Computed properties of AgCd2GaO4 (Ama2)

This crystal was derived from AgCd2GaO4 (I-42m; itself a constructed crystal) by rearranging the Ag and Cd atoms into a pattern of space group Ama2.

The geometry is from r2SCAN (VASP, 520 eV cutoff) under symmetry constraints. Values from PBEsol (VASP) and the machine-learned potential MACE-MPA-0 follow a separate relaxation.

Computing times, on virtual CPUs of a shared Intel Xeon server
Method | k-points | One run
r2SCAN (VASP) | 5×5×4 | 6.2 min on 4 CPUs
PBEsol (VASP) | 5×5×4 | 4 min on 2 CPUs
SCAN (VASP) | 5×5×4 | 8.2 min on 4 CPUs
SCAN+rVV10 (VASP) | 5×5×4 | 12 min on 2 CPUs
MACE-MPA-0 | n/a | under 1 s on 1 CPU
One run is the wall time to compute the 16-atom cell from scratch, at fixed geometry with those k-points, plus any analysis of its bands, orbitals and charges, which differs between methods.

Optical values are for the mean permittivity over polarisations, from direct transitions, broadened by 0.1 eV or more, and lack excitons, local fields and phonons. They have a k-mesh of their own (8×8×6), which can leave them a few per cent off. In tests on transparent crystals, the index at 589 nm was typically 11% too high in PBEsol and 6% too high in r2SCAN. In tests on known crystals, the index and extinction at 193 nm were typically 0.1 off, and at times 0.6.

data_AgCd2GaO4
_symmetry_space_group_name_H-M 'Ama2'
_symmetry_Int_Tables_number 40
_cell_length_a 6.928
_cell_length_b 6.834
_cell_length_c 10.156
_cell_angle_alpha 90
_cell_angle_beta 90
_cell_angle_gamma 90
loop_
_atom_site_label
_atom_site_fract_x
_atom_site_fract_y
_atom_site_fract_z
O1 0.032 0.2578 0.3553
O2 0.25 0.4843 0.1484
O3 0.25 0.0394 0.1354
Ga1 0.25 0.2618 0.2484
Cd1 0.75 0.238 0.2547
Ag1 0 0 0.5047
Cd2 0 0 0.9977

Property | Method and value
Formation energy (eV/atom) | r2SCAN gives −1.224, PBEsol gives −1.081, MACE-MPA-0 gives −1.192
Volume per atom (Å³) | r2SCAN gives 15.03, PBEsol gives 14.82, MACE-MPA-0 gives 15.58
Reflectance at 589 nm (%) | r2SCAN gives 11.9, PBEsol gives 13.8
Refractive index at 589 nm | r2SCAN gives 1.96, PBEsol gives 2.01
Extinction coefficient at 193 nm | r2SCAN gives 0.65, PBEsol gives 0.75
Bulk modulus (GPa) | MACE-MPA-0 gives 93

It has no band gap in r2SCAN.

At 0 K, MACE-MPA-0 finds no imaginary vibration in a supercell of 64 atoms. In r2SCAN another ordering, of space group Fmm2, lies 46 meV/atom lower.